Relaxed point defects in Sr4Ga6O13 (Iba2)

Each is one defect in a periodic cell, named by the atoms that it adds and removes. Nearby atoms may have rearranged, and its site needn't be the most stable one. Unless it was free, the lattice is the bulk crystal's, which may come from another functional.

One O vacancy (Ga24O51Sr16, charge +2), loosely relaxed in r2SCAN:
91
Lattice="0 0 -10.5978 -10.7507 0 0 -5.3753 9.9633 -2.6494" pbc="T T T"
Ga -14.731 9.292 -12.878
O -5.317 5.123 -11.929
O -9.877 9.076 -11.265
O -13.745 9.289 -11.089
O -11.991 7.146 -10.772
O -1.402 2.487 -10.665
O -6.641 2.843 -10.739
Sr -3.951 3.278 -10.651
Ga -6.693 4.834 -10.655
Ga -12.076 5.165 -10.655
Sr -9.322 6.697 -10.713
O -6.737 7.508 -10.676
Ga -11.883 9.023 -10.676
Ga -6.541 0.978 -10.555
Sr -9.453 3.102 -10.588
Sr -4.077 6.898 -10.601
Ga -1.395 0.715 -10.257
Ga -6.701 9.291 -10.326
O -13.474 5.085 -9.355
O -10.785 4.915 -9.281
O -8.099 4.971 -9.347
O -5.42 5.112 -9.283
O -10.742 0.038 -9.152
O -11.54 9.07 -8.777
O -6.185 0.899 -8.675
O -7.72 9.232 -8.568
O -2.352 0.722 -8.466
Ga -9.584 9.027 -8.402
O -4.088 2.858 -8.108
Ga -4.213 0.994 -8.029
O -9.328 2.481 -7.958
Sr -12.055 3.112 -7.961
Sr -6.785 3.237 -8.008
Ga -4.043 4.834 -8.001
Ga -9.422 5.144 -7.988
Sr -12.182 6.785 -8.014
Sr -6.669 6.869 -7.967
O -9.505 7.237 -7.972
O -14.766 7.525 -7.928
Ga -9.323 0.706 -7.578
Ga -14.803 9.309 -7.596
O -13.391 4.966 -6.704
O -8.019 5.031 -6.698
O -10.701 4.887 -6.628
O -5.339 5.046 -6.63
O -10.725 0.02 -6.497
O -4.501 0.906 -6.101
O -8.338 0.669 -5.735
O -13.827 9.334 -5.735
Sr -3.933 3.231 -5.364
Ga -12.08 5.2 -5.354
Sr -9.3 6.741 -5.358
O -11.885 7.209 -5.45
Ga -6.445 0.865 -5.336
O -1.459 2.423 -5.274
O -6.583 2.738 -5.309
Sr -9.48 3.074 -5.309
Ga -6.704 4.772 -5.34
Sr -4.156 6.864 -5.316
O -6.776 7.466 -5.318
Ga -12.115 8.994 -5.108
Ga -1.453 0.641 -4.998
Ga -6.792 9.235 -4.938
O -8.129 4.885 -4.073
O -13.503 5.108 -4.075
O -10.824 4.87 -3.986
O -5.45 5.086 -3.971
O -0.097 0.018 -3.834
O -5.768 0.369 -3.445
O -11.627 9.098 -3.278
O -2.644 0.378 -3.23
O -7.763 9.278 -3.126
O -4.113 2.86 -2.779
O -9.497 7.141 -2.789
O -9.367 2.488 -2.697
Sr -12.039 3.118 -2.661
Sr -6.808 3.209 -2.709
Ga -4.051 4.871 -2.702
Ga -9.43 5.129 -2.714
Sr -12.164 6.725 -2.691
O -14.738 7.528 -2.705
Sr -6.676 6.879 -2.644
Ga -9.597 9.015 -2.595
Ga -4.208 1.064 -2.512
Ga -9.45 0.737 -2.268
O -13.386 4.92 -1.42
O -8.011 5.023 -1.424
O -10.693 4.856 -1.335
O -0.068 0.034 -1.201
O -4.548 0.893 -0.663
O -8.397 0.713 -0.498

One O vacancy (Ga24O51Sr16, charge +1, atomic moments summing to 0.6 μB), loosely relaxed in r2SCAN:
91
Lattice="0 0 -10.5978 -10.7507 0 0 -5.3753 9.9633 -2.6494" pbc="T T T"
Ga -14.721 9.291 -12.868
O -5.311 5.121 -11.934
O -9.905 9.079 -11.33
O -13.74 9.275 -11.079
O -6.631 2.834 -10.755
O -11.998 7.139 -10.768
Sr -3.945 3.246 -10.666
Ga -6.693 4.822 -10.666
Ga -12.073 5.162 -10.661
Sr -9.316 6.746 -10.671
O -6.74 7.513 -10.661
Ga -6.527 0.963 -10.568
O -1.396 2.467 -10.648
Sr -9.45 3.104 -10.604
Sr -4.076 6.891 -10.605
Ga -11.864 9.021 -10.639
Ga -6.73 9.293 -10.284
Ga -1.396 0.694 -10.244
O -8.1 4.924 -9.367
O -13.482 5.076 -9.37
O -10.798 4.87 -9.287
O -5.423 5.108 -9.29
O -10.746 0.016 -9.141
O -6.202 0.898 -8.678
O -11.557 9.065 -8.739
O -2.36 0.714 -8.451
O -7.715 9.252 -8.51
O -4.094 2.841 -8.119
O -9.474 7.135 -8.064
Ga -4.228 0.954 -7.991
O -9.335 2.465 -7.967
Sr -12.057 3.101 -7.966
Sr -6.785 3.225 -8.016
Ga -4.044 4.817 -8.013
Ga -9.419 5.132 -8.007
Sr -12.168 6.768 -8.034
Sr -6.676 6.863 -7.978
Ga -9.584 9.04 -8.029
O -14.758 7.526 -7.946
Ga -9.321 0.693 -7.576
Ga -14.79 9.306 -7.596
O -13.39 4.951 -6.716
O -8.014 5.022 -6.709
O -10.696 4.872 -6.633
O -5.329 5.061 -6.636
O -10.726 0.02 -6.493
O -4.52 0.905 -6.088
O -8.351 0.685 -5.734
O -13.834 9.302 -5.732
O -11.917 7.199 -5.458
O -6.6 2.767 -5.352
Sr -3.939 3.223 -5.379
Ga -6.703 4.775 -5.35
Ga -12.079 5.171 -5.363
Sr -9.301 6.73 -5.384
Ga -6.451 0.882 -5.345
O -1.428 2.45 -5.305
Sr -9.465 3.081 -5.309
Sr -4.134 6.864 -5.32
O -6.782 7.502 -5.337
Ga -12.092 9.009 -5.15
Ga -1.423 0.669 -4.986
Ga -6.787 9.268 -4.929
O -8.125 4.891 -4.075
O -2.749 5.095 -4.081
O -10.825 4.865 -3.986
O -5.449 5.1 -3.98
O -0.06 0.03 -3.835
O -5.959 0.589 -3.377
O -11.629 9.087 -3.31
O -2.505 0.581 -3.152
O -7.76 9.266 -3.124
O -4.135 2.865 -2.794
O -9.502 7.144 -2.823
O -9.363 2.474 -2.693
Sr -12.047 3.09 -2.655
Sr -6.812 3.197 -2.719
Ga -4.051 4.845 -2.711
Ga -9.425 5.157 -2.718
Sr -12.17 6.732 -2.699
Sr -6.674 6.883 -2.653
O -14.733 7.528 -2.7
Ga -4.231 1.042 -2.58
Ga -9.61 9.018 -2.63
Ga -9.435 0.72 -2.265
O -13.38 4.909 -1.429
O -8.007 5.047 -1.431
O -10.688 4.864 -1.342
O -0.053 0.032 -1.185
O -4.552 0.882 -0.707
O -8.397 0.718 -0.481

One Sr vacancy (Ga24O52Sr15, charge -2), loosely relaxed in r2SCAN:
91
Lattice="0 0 -10.5978 -10.7507 0 0 -5.3753 9.9633 -2.6494" pbc="T T T"
Ga -14.734 9.278 -12.873
O -5.319 5.097 -11.948
O -5.392 9.92 -11.784
O -9.923 9.101 -11.332
O -13.764 9.257 -11.051
O -12.024 7.154 -10.764
O -6.622 2.827 -10.738
Sr -3.949 3.216 -10.679
Ga -6.718 4.836 -10.662
Ga -12.062 5.178 -10.678
Sr -9.324 6.743 -10.711
Ga -6.511 0.936 -10.601
O -1.403 2.425 -10.63
Sr -9.445 3.141 -10.62
Sr -4.09 6.881 -10.616
O -6.765 7.49 -10.63
Ga -11.885 9.035 -10.6
Ga -1.391 0.652 -10.236
Ga -6.775 9.258 -10.219
O -8.117 4.941 -9.352
O -2.74 5.06 -9.379
O -10.796 4.884 -9.315
O -5.437 5.121 -9.29
O -5.374 9.921 -9.135
O -6.237 0.893 -8.675
O -11.632 9.102 -8.675
O -2.366 0.681 -8.403
O -7.738 9.232 -8.391
O -9.554 7.173 -8.249
O -4.129 2.814 -8.115
O -9.372 2.412 -8.012
Sr -12.043 3.085 -7.978
Sr -6.834 3.231 -8.015
Ga -4.053 4.808 -8.013
Sr -12.18 6.757 -8.025
O -14.707 7.522 -7.993
Ga -4.24 0.93 -7.943
Ga -9.435 5.286 -7.943
Sr -6.715 6.878 -7.883
Ga -9.619 9 -7.905
Ga -9.364 0.669 -7.559
Ga -14.711 9.286 -7.559
O -10.759 4.799 -6.714
O -2.652 4.907 -6.721
O -8.02 5.003 -6.731
O -5.329 5.103 -6.648
O -16.114 9.961 -6.484
O -4.518 0.86 -6.02
O -9.928 9.062 -6.019
O -13.737 9.28 -5.765
O -8.405 0.73 -5.75
O -6.613 2.826 -5.461
O -12.17 7.143 -5.469
Sr -3.956 3.232 -5.377
Ga -6.742 4.904 -5.362
Ga -12.008 5.233 -5.384
Ga -6.516 0.953 -5.298
O -1.419 2.405 -5.349
Sr -9.427 3.195 -5.347
Sr -4.038 6.863 -5.32
O -6.518 7.471 -5.304
Ga -11.826 8.981 -5.325
Ga -1.385 0.653 -4.925
Ga -6.762 9.22 -4.93
O -13.465 5.034 -4.071
O -10.832 4.797 -3.996
O -8.065 4.871 -4.027
O -5.409 5.074 -4.001
O -5.375 9.956 -3.828
O -6.214 0.887 -3.378
O -11.59 9.075 -3.387
O -2.356 0.655 -3.098
O -7.744 9.236 -3.125
O -4.095 2.8 -2.795
Ga -9.439 5.247 -2.814
Ga -4.236 0.909 -2.663
O -9.358 2.433 -2.661
Sr -12.03 3.079 -2.69
Sr -6.811 3.211 -2.725
Ga -4.038 4.797 -2.725
Sr -12.16 6.74 -2.745
Sr -6.713 6.851 -2.721
O -9.52 7.143 -2.657
O -14.706 7.505 -2.666
Ga -9.625 8.997 -2.692
Ga -9.357 0.67 -2.276
O -13.389 4.9 -1.42
O -10.702 4.869 -1.383
O -8.029 5.036 -1.423
O -4.532 0.875 -0.729
O -8.384 0.704 -0.445

One Ga vacancy (Ga23O52Sr16, charge -3), loosely relaxed in r2SCAN:
91
Lattice="0 0 -10.5978 -10.7507 0 0 -5.3753 9.9633 -2.6494" pbc="T T T"
Ga -14.731 9.315 -12.923
O -5.29 5.137 -11.928
O -9.96 9.126 -11.469
O -13.74 9.258 -11.172
O -6.66 2.874 -10.782
O -11.957 7.121 -10.822
O -1.443 2.426 -10.678
Sr -3.954 3.27 -10.68
Ga -6.705 4.834 -10.669
Ga -12.059 5.18 -10.672
O -6.732 7.53 -10.692
Ga -11.852 9.042 -10.698
Ga -6.554 0.988 -10.56
Sr -9.439 3.116 -10.62
Sr -4.098 6.95 -10.58
Sr -9.298 6.886 -10.548
Ga -1.438 0.67 -10.209
Ga -6.717 9.303 -10.193
O -8.105 4.873 -9.381
O -13.501 5.17 -9.406
O -10.847 4.761 -9.289
O -5.445 5.162 -9.283
O -10.752 0.023 -9.192
O -15.961 9.943 -9.224
O -11.839 9.079 -8.851
O -6.29 0.95 -8.686
O -7.57 9.222 -8.51
O -2.354 0.699 -8.423
O -4.042 2.872 -8.22
Ga -4.251 0.929 -8.009
O -9.298 2.466 -8.028
Sr -12.075 3.064 -7.966
Sr -6.739 3.241 -8.006
Ga -4.033 4.85 -8.033
Ga -9.434 5.071 -8.008
Sr -12.044 6.836 -8.044
O -9.478 6.92 -7.995
Sr -6.808 6.892 -7.95
O -14.742 7.541 -7.935
Ga -9.217 0.703 -7.6
Ga -14.711 9.339 -7.646
O -13.378 4.92 -6.746
O -8.001 4.921 -6.69
O -10.711 4.716 -6.616
O -5.307 5.082 -6.631
O -4.674 1.084 -6.228
O -13.708 9.285 -5.751
O -8.354 0.803 -5.744
Sr -9.319 6.715 -5.46
O -11.994 7.126 -5.459
Ga -6.357 0.842 -5.431
Sr -3.958 3.196 -5.388
Ga -12.075 5.142 -5.377
O -1.43 2.414 -5.318
O -6.618 2.817 -5.329
Sr -9.428 3.066 -5.284
Ga -6.695 4.752 -5.342
Sr -4.083 6.894 -5.346
O -6.765 7.513 -5.345
Ga -11.841 9 -5.167
Ga -1.472 0.633 -4.929
O -9.87 8.983 -4.94
Ga -6.839 9.273 -4.908
O -2.756 5.061 -4.097
O -10.828 4.845 -3.978
O -8.118 4.918 -4.049
O -5.444 5.124 -3.975
O -10.727 0.056 -3.872
O -5.397 9.948 -3.889
O -6.008 0.703 -3.491
O -11.809 9.106 -3.217
O -2.423 0.673 -3.132
O -7.76 9.271 -3.124
Ga -9.707 9.014 -2.895
O -4.134 2.815 -2.783
Sr -6.813 3.152 -2.755
O -9.528 7.114 -2.762
O -9.35 2.448 -2.701
Sr -12.038 3.064 -2.668
Ga -4.053 4.802 -2.724
Ga -9.431 5.199 -2.699
Sr -12.176 6.729 -2.729
Sr -6.688 6.887 -2.655
O -14.747 7.535 -2.721
Ga -4.26 0.903 -2.563
Ga -9.39 0.667 -2.327
O -13.36 4.887 -1.459
O -8 5.088 -1.423
O -10.684 4.817 -1.342
O -4.639 0.994 -0.606
O -8.448 0.795 -0.492

One interstitial O atom (Ga24O53Sr16, charge -2), loosely relaxed in r2SCAN:
93
Lattice="0 0 -10.5978 -10.7507 0 0 -5.3753 9.9633 -2.6494" pbc="T T T"
Ga -14.732 9.295 -12.941
O -5.325 5.237 -11.924
O -5.394 9.904 -11.807
O -9.914 8.991 -11.657
O -13.737 9.265 -11.15
Ga -11.813 9.137 -10.966
O -6.655 2.922 -10.836
Sr -3.974 3.234 -10.703
Ga -6.717 4.834 -10.678
Sr -9.33 6.821 -10.67
O -1.383 2.422 -10.592
Sr -9.458 3.096 -10.623
Ga -12.081 5.25 -10.638
Sr -4.094 6.927 -10.58
O -11.979 7.247 -10.639
O -6.82 7.526 -10.554
Ga -1.414 0.632 -10.249
Ga -6.853 9.304 -10.179
O -8.152 4.924 -9.392
O -2.768 5.055 -9.367
O -10.836 4.894 -9.265
O -5.455 5.078 -9.27
O -6.213 0.926 -9.134
O -2.433 0.669 -8.454
O -7.848 9.331 -8.367
Ga -4.368 0.839 -8.313
O -4.176 2.731 -8.052
Sr -6.839 3.116 -8.111
O -9.365 2.398 -8.013
Sr -12.04 3.043 -7.975
Ga -4.066 4.73 -8.009
Ga -9.431 5.176 -8.009
Sr -12.202 6.765 -7.973
O -9.52 7.167 -7.995
O -14.762 7.528 -7.967
Sr -6.665 6.878 -7.936
Ga -9.385 0.618 -7.619
Ga -9.671 9.049 -7.559
Ga -14.658 9.29 -7.513
O -11.673 9.04 -7.312
O -5.453 0.061 -6.883
O -7.976 5.003 -6.766
O -2.623 4.845 -6.746
O -10.666 4.778 -6.627
O -5.3 5.054 -6.623
O -0.052 0.031 -6.521
O -8.312 0.596 -5.867
O -13.828 9.222 -5.706
O -9.738 8.982 -5.512
Ga -6.392 0.834 -5.379
O -1.425 2.469 -5.355
O -6.637 2.728 -5.439
Ga -6.703 4.711 -5.388
Ga -12.081 5.076 -5.358
Sr -9.334 6.633 -5.365
O -12.039 7.015 -5.385
O -6.719 7.529 -5.39
Ga -11.861 8.972 -5.369
Sr -9.478 2.974 -5.297
Sr -3.946 3.193 -5.323
Sr -4.071 6.858 -5.298
Ga -1.445 0.708 -4.874
Ga -6.82 9.282 -4.913
O -4.543 0.977 -4.648
O -8.139 4.812 -4.125
O -2.761 5.02 -4.064
O -10.825 4.747 -3.974
O -5.466 5.1 -3.991
O -10.697 0.113 -3.893
O -11.599 8.972 -3.368
O -2.3 0.768 -3.064
O -7.704 9.182 -3.139
O -9.463 7.05 -2.917
Ga -9.648 8.969 -2.946
Sr -12.152 6.713 -2.772
Ga -4.282 1.001 -2.69
O -9.385 2.489 -2.657
O -4.087 2.938 -2.662
Sr -6.79 3.256 -2.727
Ga -4.064 4.865 -2.692
Ga -9.433 5.116 -2.727
Sr -6.699 6.889 -2.691
O -14.74 7.508 -2.711
Sr -12.092 3.096 -2.598
O -6.315 0.948 -2.487
Ga -9.356 0.7 -2.27
O -8.019 5.116 -1.45
O -13.39 5.012 -1.387
O -10.704 4.913 -1.314
O -0.021 0.001 -1.207
O -4.384 0.903 -0.693
O -8.425 0.734 -0.51
Ga -6.455 0.964 -0.459

One interstitial Sr atom (Ga24O52Sr17, charge +2), loosely relaxed in r2SCAN:
93
Lattice="0 0 -10.5978 -10.7507 0 0 -5.3753 9.9633 -2.6494" pbc="T T T"
Ga -14.766 9.465 -12.695
O -9.806 9.103 -11.292
O -13.768 9.324 -11.034
Sr -9.351 6.699 -10.751
O -11.987 7.143 -10.751
Ga -11.806 8.996 -10.793
O -6.606 2.866 -10.74
Sr -4.037 3.133 -10.716
Ga -12.061 4.551 -10.658
Ga -6.644 4.885 -10.714
Sr -3.914 6.803 -10.669
O -6.663 7.559 -10.741
O -1.458 2.585 -10.646
Sr -9.282 3.078 -10.602
Ga -6.466 0.988 -10.492
Ga -1.441 0.779 -10.283
Ga -6.72 9.33 -10.337
O -2.689 4.904 -9.391
O -8.044 5.001 -9.403
O -5.343 5.176 -9.369
O -10.731 4.7 -9.3
O -10.803 0.188 -9.152
O -11.486 9.155 -8.861
O -6.151 0.962 -8.595
O -2.347 0.781 -8.479
O -7.625 9.26 -8.527
Sr -12.088 6.551 -8.387
O -9.509 7.149 -8.265
O -4.113 2.863 -8.105
Sr -6.753 3.328 -8.093
Sr -6.708 6.869 -8.072
Ga -9.484 9.033 -8.129
Ga -4.2 0.975 -7.989
Ga -4.02 4.784 -8.047
Ga -9.399 5.197 -8.036
O -9.276 2.539 -7.946
Sr -12.019 3.055 -7.855
O -14.485 7.617 -7.919
Ga -14.927 9.355 -7.838
Ga -9.196 0.793 -7.513
O -13.4 5.029 -6.71
O -10.746 5.114 -6.651
O -8.037 5.14 -6.738
O -5.355 5.161 -6.749
O -10.673 0.038 -6.587
Sr -12.086 8.807 -6.582
O -9.698 9.062 -6.241
O -4.383 0.933 -6.092
O -8.303 0.721 -5.717
O -6.623 2.912 -5.667
Ga -6.337 1.093 -5.586
O -1.391 2.454 -5.386
Sr -9.416 3.155 -5.366
Sr -3.934 3.249 -5.404
Ga -6.685 4.826 -5.424
Sr -4.179 6.802 -5.411
Ga -12.097 5.255 -5.313
Sr -9.288 6.799 -5.327
O -6.729 7.575 -5.301
O -13.956 9.25 -5.337
Ga -1.477 0.708 -4.923
O -12.202 7.193 -4.885
Ga -6.884 9.326 -4.877
O -8.055 4.896 -4.102
O -5.391 5.073 -4.057
O -10.754 4.803 -4.023
O -2.7 4.915 -4.025
O -10.704 0.125 -3.919
Ga -13.051 8.613 -3.861
O -6.055 1.06 -3.707
O -2.365 0.74 -3.168
O -7.818 9.34 -3.122
Ga -4.334 0.875 -2.818
O -4.12 2.775 -2.75
Sr -12.082 3.038 -2.781
Sr -6.764 3.167 -2.77
O -9.444 7.088 -2.784
O -14.456 7.794 -2.846
O -9.306 2.543 -2.723
Ga -4.045 4.693 -2.738
Ga -9.371 4.973 -2.741
Sr -6.734 6.843 -2.701
O -11.726 8.931 -2.591
Ga -9.656 8.959 -2.603
Sr -11.985 6.419 -2.485
Ga -9.583 0.79 -2.4
O -2.658 4.794 -1.391
O -7.988 5.005 -1.448
O -5.291 5.184 -1.42
O -10.658 4.706 -1.342
O -0.154 0.246 -1.192
O -4.774 0.695 -0.887
O -8.297 0.669 -0.447

One interstitial Ga atom (Ga25O52Sr16, charge +3), loosely relaxed in r2SCAN:
93
Lattice="0 0 -10.5978 -10.7507 0 0 -5.3753 9.9633 -2.6494" pbc="T T T"
Ga -14.898 9.475 -12.912
O -9.892 9.065 -11.329
Ga -11.934 8.933 -11.249
O -13.861 9.28 -11.226
O -1.484 2.513 -10.653
O -6.597 2.877 -10.745
Sr -3.97 3.224 -10.694
Ga -6.662 4.889 -10.688
Ga -12.069 5.097 -10.659
Sr -9.326 6.733 -10.699
O -12.024 7.152 -10.708
O -6.731 7.54 -10.679
Sr -9.375 3.131 -10.599
Sr -4.027 6.872 -10.581
Ga -6.435 1.048 -10.545
Ga -6.78 9.306 -10.265
Ga -1.518 0.752 -10.236
O -8.051 4.979 -9.365
O -2.695 4.988 -9.359
O -5.358 5.127 -9.359
O -10.752 4.851 -9.329
O -0.095 0.121 -9.176
O -6.25 0.901 -8.633
O -2.417 0.713 -8.442
O -7.696 9.336 -8.446
O -4.158 2.791 -8.126
Sr -12.036 3.065 -8.074
Sr -6.798 3.262 -8.063
Sr -12.164 6.641 -8.053
O -9.449 7.147 -8.135
Ga -4.292 0.912 -8.004
O -9.333 2.482 -8.046
Ga -4.05 4.724 -8.045
Ga -9.41 5.186 -8.03
Sr -6.684 6.873 -8.008
O -14.722 7.539 -7.983
O -11.621 8.984 -7.973
Ga -9.531 9.002 -7.964
Ga -14.755 9.317 -7.739
Ga -9.308 0.722 -7.63
O -10.76 4.929 -6.674
O -2.686 4.881 -6.699
O -8.067 5.043 -6.698
O -5.375 5.073 -6.732
O -10.736 0.07 -6.541
O -4.639 0.764 -6.138
Ga -11.651 9.092 -6.123
O -9.693 9.091 -6.028
O -8.314 0.682 -5.897
O -13.701 9.409 -5.74
O -6.642 2.839 -5.511
Sr -4.088 6.742 -5.473
Ga -6.47 0.98 -5.433
O -1.404 2.551 -5.406
Sr -9.327 3.105 -5.413
Sr -4.043 3.151 -5.4
Ga -12.086 4.585 -5.374
Ga -6.689 4.805 -5.398
O -6.678 7.558 -5.357
Sr -9.364 6.71 -5.326
O -12.014 7.584 -5.084
Ga -1.355 0.752 -4.977
Ga -6.772 9.308 -4.925
O -8.029 4.933 -4.062
O -13.418 4.95 -4.078
O -5.351 5.076 -4.066
O -10.734 4.746 -4.047
Ga -13.063 8.774 -4.006
O -10.627 0.199 -3.934
O -6.049 0.999 -3.471
O -2.287 0.753 -3.161
O -7.745 9.299 -3.161
O -14.434 7.844 -3.107
O -9.455 7.093 -2.814
Ga -4.183 0.938 -2.674
O -9.3 2.627 -2.714
O -4.055 2.813 -2.723
Sr -6.72 3.224 -2.724
Ga -4.018 4.757 -2.747
Ga -9.371 4.884 -2.725
Sr -11.972 6.454 -2.738
Sr -6.769 6.825 -2.739
Sr -12.074 3.043 -2.588
Ga -9.582 8.94 -2.626
O -11.748 8.951 -2.619
Ga -9.458 0.841 -2.48
O -10.704 4.806 -1.361
O -13.415 4.963 -1.407
O -8.017 5.004 -1.407
O -5.316 5.204 -1.43
O -10.743 0.177 -1.248
O -4.69 0.709 -0.797
O -8.242 0.628 -0.656

One interstitial Ga atom (Ga25O52Sr16, charge +1), loosely relaxed in r2SCAN:
93
Lattice="0 0 -10.5978 -10.7507 0 0 -5.3753 9.9633 -2.6494" pbc="T T T"
Ga -14.823 9.446 -12.93
O -5.459 9.962 -11.867
O -9.806 9.061 -11.218
O -13.831 9.245 -11.198
Ga -11.899 8.933 -11.137
O -1.442 2.489 -10.681
O -6.558 2.885 -10.732
Sr -9.409 3.09 -10.659
Sr -3.943 3.217 -10.708
Ga -6.666 4.871 -10.693
Ga -12.068 5.072 -10.675
Sr -9.333 6.706 -10.668
O -11.996 7.136 -10.668
O -6.761 7.5 -10.681
Sr -4.032 6.865 -10.565
Ga -6.391 1.067 -10.45
Ga -1.474 0.729 -10.251
Ga -6.781 9.271 -10.273
O -10.747 4.821 -9.365
O -8.054 4.944 -9.375
O -2.702 4.961 -9.388
O -5.371 5.11 -9.353
O -6.213 0.906 -8.537
O -7.745 9.266 -8.466
O -2.365 0.723 -8.433
O -9.319 2.428 -8.111
O -4.145 2.783 -8.134
Ga -4.05 4.731 -8.051
Sr -12.156 6.648 -8.089
O -9.465 7.103 -8.123
O -14.778 7.483 -8.08
Sr -12.043 3.059 -8.009
Sr -6.79 3.255 -8.036
Ga -9.406 5.135 -8.045
Sr -6.677 6.859 -7.993
Ga -4.244 0.914 -7.937
O -11.606 8.976 -7.858
Ga -9.59 8.971 -7.916
Ga -14.779 9.27 -7.742
Ga -9.294 0.687 -7.623
O -10.697 4.736 -6.73
O -2.686 4.841 -6.746
O -8.038 5.033 -6.711
O -5.353 5.074 -6.713
O -10.728 0.007 -6.574
O -4.63 0.764 -6.089
O -9.687 9.05 -5.981
O -13.892 9.344 -6.009
O -8.321 0.664 -5.915
Ga -11.675 8.973 -5.935
O -11.985 6.967 -5.571
O -6.653 2.836 -5.494
Sr -4.025 6.81 -5.478
Ga -6.479 0.954 -5.359
O -1.449 2.47 -5.404
Sr -9.399 3.082 -5.398
Sr -3.975 3.165 -5.39
Ga -6.678 4.79 -5.391
Ga -12.061 5.056 -5.44
Sr -9.341 6.691 -5.381
O -6.736 7.534 -5.334
Ga -1.472 0.715 -4.992
Ga -6.807 9.302 -4.959
O -10.736 4.794 -4.069
O -8.039 4.924 -4.061
O -2.684 4.941 -4.08
O -5.365 5.122 -4.054
O -0.074 0.048 -3.961
Ga -12.811 9.012 -3.994
O -6.008 1.017 -3.493
O -14.217 7.921 -3.193
O -2.358 0.768 -3.113
O -7.752 9.281 -3.137
O -9.365 2.516 -2.772
Sr -12.033 6.512 -2.758
O -9.461 7.097 -2.805
Ga -4.245 0.931 -2.656
O -4.088 2.833 -2.692
Sr -12.08 3.08 -2.718
Sr -6.772 3.188 -2.731
Ga -4.04 4.756 -2.75
Ga -9.396 5.024 -2.747
Sr -6.779 6.834 -2.743
Ga -9.554 0.731 -2.606
Ga -9.579 8.959 -2.549
O -11.636 8.962 -2.421
O -10.725 4.815 -1.403
O -13.423 4.993 -1.421
O -8.038 4.979 -1.414
O -5.33 5.232 -1.427
O -10.737 0.109 -1.264
O -4.664 0.74 -0.731
O -8.218 0.696 -0.545

One interstitial Ga atom (Ga25O52Sr16, charge +2, atomic moments summing to 0.8 μB), loosely relaxed in r2SCAN:
93
Lattice="0 0 -10.5978 -10.7507 0 0 -5.3753 9.9633 -2.6494" pbc="T T T"
Ga -14.856 9.458 -12.957
O -9.855 9.06 -11.306
Ga -11.918 8.934 -11.234
O -13.843 9.262 -11.238
O -6.58 2.891 -10.759
Sr -3.964 3.237 -10.685
Ga -6.668 4.887 -10.689
Sr -9.324 6.727 -10.694
O -12.015 7.166 -10.654
Ga -6.436 1.047 -10.564
O -1.471 2.49 -10.641
Sr -9.394 3.118 -10.601
Ga -12.074 5.168 -10.648
Sr -4.045 6.894 -10.551
O -6.763 7.526 -10.649
Ga -6.776 9.298 -10.254
Ga -1.514 0.732 -10.217
O -8.078 4.947 -9.386
O -2.717 5.017 -9.36
O -10.774 4.858 -9.315
O -5.388 5.126 -9.334
O -0.091 0.029 -9.208
O -6.223 0.908 -8.649
O -2.394 0.72 -8.435
O -7.706 9.346 -8.437
O -9.338 2.455 -8.071
O -4.154 2.796 -8.131
Sr -12.045 3.073 -8.072
Sr -6.798 3.259 -8.07
O -9.439 7.139 -8.122
Ga -4.28 0.913 -8.011
Ga -4.057 4.732 -8.039
Ga -9.413 5.177 -8.036
Sr -12.172 6.655 -7.989
Sr -6.684 6.883 -7.98
O -14.758 7.544 -7.997
O -11.58 8.989 -7.887
Ga -9.545 9.001 -7.94
Ga -14.747 9.329 -7.718
Ga -9.298 0.695 -7.647
O -10.731 4.866 -6.668
O -2.684 4.857 -6.712
O -8.05 5.047 -6.72
O -5.357 5.065 -6.704
O -10.725 0.06 -6.56
O -4.64 0.766 -6.157
Ga -11.611 9.124 -6.009
O -9.64 9.089 -5.989
O -8.286 0.658 -5.939
O -13.797 9.414 -5.846
O -6.668 2.84 -5.535
Sr -4.061 6.755 -5.465
Ga -6.46 0.963 -5.435
O -1.445 2.578 -5.421
Sr -9.338 3.071 -5.412
Sr -4.064 3.144 -5.388
Ga -12.099 4.612 -5.371
Ga -6.697 4.797 -5.399
O -6.685 7.569 -5.359
Sr -9.394 6.683 -5.339
O -12.097 7.367 -5.244
Ga -1.392 0.782 -4.976
Ga -6.815 9.31 -4.907
O -8.059 4.91 -4.085
O -2.701 4.915 -4.074
Ga -12.939 8.829 -4.092
O -10.641 0.292 -3.992
O -10.756 4.717 -4.031
O -5.385 5.074 -4.038
O -5.95 1.073 -3.55
O -2.283 0.783 -3.151
O -14.327 7.875 -3.179
O -7.759 9.293 -3.156
Sr -12 6.451 -2.774
O -9.453 7.085 -2.832
Ga -4.179 0.956 -2.658
O -9.3 2.637 -2.684
O -4.045 2.836 -2.661
Sr -6.735 3.218 -2.725
Ga -4.03 4.765 -2.729
Ga -9.383 4.891 -2.723
Sr -6.78 6.827 -2.742
Sr -12.082 3.049 -2.562
O -11.697 8.911 -2.566
Ga -9.608 8.937 -2.62
Ga -9.492 0.839 -2.51
O -13.406 4.979 -1.404
O -8.006 5.018 -1.429
O -5.306 5.241 -1.406
O -10.747 0.159 -1.269
O -10.704 4.83 -1.347
O -4.668 0.74 -0.766
O -8.248 0.677 -0.619
